Relaxed structures: Ge/Si0.78125Ge0.21875 on Ge(110)

Each layer is strained to the substrate's lattice, and an alloy is one quasirandom cell.

Bulk Si0.78125Ge0.21875, strained in its (110) plane (7 Ge and 25 Si atoms), relaxed in r2SCAN+rVV10:
32
Lattice="7.9903 0 0 0 11.3 0 0 0 7.6425" pbc="T T T"
Si 5.999 4.273 0.936
Si 1.991 4.239 0.958
Si 0.008 5.625 0.953
Si 3.988 5.609 0.975
Si 1.989 9.903 0.955
Si 5.999 9.954 0.961
Si 0.009 11.296 0.956
Si 3.985 11.296 0.951
Si 3.969 1.435 2.838
Si 3.973 7.067 2.838
Si 1.991 8.439 2.833
Si 0.025 1.411 2.857
Si 1.987 2.805 2.858
Ge 6.003 2.81 2.854
Si 0.024 7.043 2.857
Ge 6 8.46 2.857
Ge 4.013 0.012 4.781
Si 7.975 0.02 4.776
Si 1.968 4.212 4.774
Si 6.021 4.244 4.797
Si 0.011 5.63 4.78
Ge 3.984 5.607 4.755
Ge 1.966 9.88 4.776
Si 6.024 9.927 4.771
Si -0.001 1.432 6.697
Si 3.995 1.459 6.716
Si 1.99 2.811 6.695
Si 6 2.822 6.7
Si 0.027 7.05 6.696
Ge 3.968 7.08 6.715
Si 1.964 8.461 6.719
Ge 6.028 8.487 6.695

A superlattice of the two layers (78 Ge and 50 Si atoms), relaxed in r2SCAN:
128
Lattice="7.9903 0 0 0 11.3 0 0 0 31.2655" pbc="T T T"
Ge 0.002 0.036 0.97
Ge 3.99 0.028 0.963
Ge 1.991 4.209 0.967
Ge 6 4.215 0.973
Ge 3.994 5.633 1.004
Ge 0.002 5.657 0.97
Ge 1.989 9.885 0.969
Ge 5.999 9.906 0.998
Ge 0.002 1.414 2.995
Ge 3.992 1.409 2.991
Ge 1.997 2.831 2.993
Ge 5.993 2.827 2.992
Ge 0.001 7.065 2.98
Ge 3.994 7.058 2.997
Ge 1.999 8.487 2.986
Ge 5.99 8.485 2.994
Ge 0 0.001 4.993
Ge 3.995 0.003 4.994
Ge 1.998 4.244 4.992
Ge 5.991 4.241 4.991
Ge 3.995 5.658 5.002
Ge 7.989 5.658 4.988
Ge 1.998 9.887 4.994
Ge 5.992 9.887 4.999
Ge 0 1.414 6.994
Ge 3.994 1.416 6.994
Ge 1.996 2.831 6.994
Ge 5.993 2.831 6.993
Ge -0.001 7.065 6.994
Ge 3.995 7.066 7.002
Ge 1.997 8.479 6.997
Ge 5.992 8.48 7
Ge 0 0.006 8.998
Ge 3.994 0.006 8.997
Ge 1.997 4.24 8.998
Ge 5.992 4.24 8.995
Ge 0 5.655 8.997
Ge 3.994 5.654 8.999
Ge 1.997 9.891 8.997
Ge 5.993 9.892 8.998
Ge 0 1.416 11.001
Ge 3.995 1.416 10.999
Ge 1.997 2.832 11.002
Ge 5.993 2.831 10.996
Ge -0.001 7.064 11.001
Ge 3.995 7.065 10.999
Ge 1.997 8.481 10.999
Ge 5.993 8.481 10.997
Ge 3.996 0.01 13.003
Ge 7.989 0.011 13.007
Ge 1.997 4.239 13.007
Ge 5.992 4.233 13.002
Ge 3.997 5.658 13.001
Ge 7.988 5.66 13.009
Ge 1.997 9.89 13.001
Ge 5.993 9.886 12.999
Ge 0.003 1.403 15.028
Ge 3.992 1.398 15.025
Ge 1.999 2.842 15.025
Ge 5.991 2.841 15.022
Ge 0.002 7.057 15.027
Ge 3.993 7.053 15.016
Ge 1.999 8.494 15.015
Ge 5.991 8.495 15.017
Si 5.994 4.295 16.941
Si 5.994 9.939 16.942
Si 1.996 4.265 16.969
Si 0.006 5.617 16.961
Si 3.989 5.621 16.952
Si 1.996 9.907 16.964
Si 0.008 11.262 16.963
Si 3.987 11.268 16.966
Si 0.024 1.409 18.835
Si 3.972 1.438 18.82
Si 1.987 2.8 18.839
Ge 6.004 2.807 18.835
Si 0.024 7.041 18.849
Si 3.973 7.071 18.816
Si 1.99 8.428 18.82
Ge 6.003 8.45 18.837
Ge 3.984 5.599 20.726
Si 6.026 9.928 20.744
Ge 4.014 0.011 20.759
Si 7.976 0.02 20.754
Si 1.968 4.204 20.754
Si 6.023 4.24 20.777
Si 0.013 5.622 20.763
Ge 1.965 9.88 20.754
Si 0 1.429 22.674
Si 3.996 1.455 22.693
Si 1.991 2.805 22.673
Si 6 2.818 22.678
Si 0.028 7.046 22.673
Ge 3.967 7.077 22.686
Si 1.963 8.458 22.694
Ge 6.029 8.483 22.667
Si 1.991 4.236 24.573
Si 6 4.271 24.553
Si 0.008 5.621 24.568
Si 3.988 5.605 24.589
Si 1.989 9.9 24.571
Si 6 9.95 24.575
Si 0.009 11.291 24.571
Si 3.985 11.291 24.567
Si 1.991 8.434 26.446
Si 0.026 1.408 26.467
Si 3.969 1.431 26.451
Si 1.987 2.799 26.468
Ge 6.004 2.805 26.469
Si 0.025 7.04 26.468
Si 3.972 7.064 26.451
Ge 6.001 8.455 26.472
Ge 4.012 0.003 28.389
Si 7.976 0.011 28.379
Si 1.968 4.21 28.377
Si 6.022 4.248 28.406
Si 0.014 5.621 28.383
Ge 3.982 5.597 28.365
Ge 1.966 9.878 28.386
Si 6.025 9.929 28.382
Si 7.987 1.443 30.274
Si 3.998 1.473 30.297
Si 1.989 2.793 30.276
Si 6.001 2.805 30.284
Si 0.026 7.054 30.278
Ge 3.969 7.09 30.307
Si 1.961 8.443 30.311
Ge 6.032 8.465 30.285
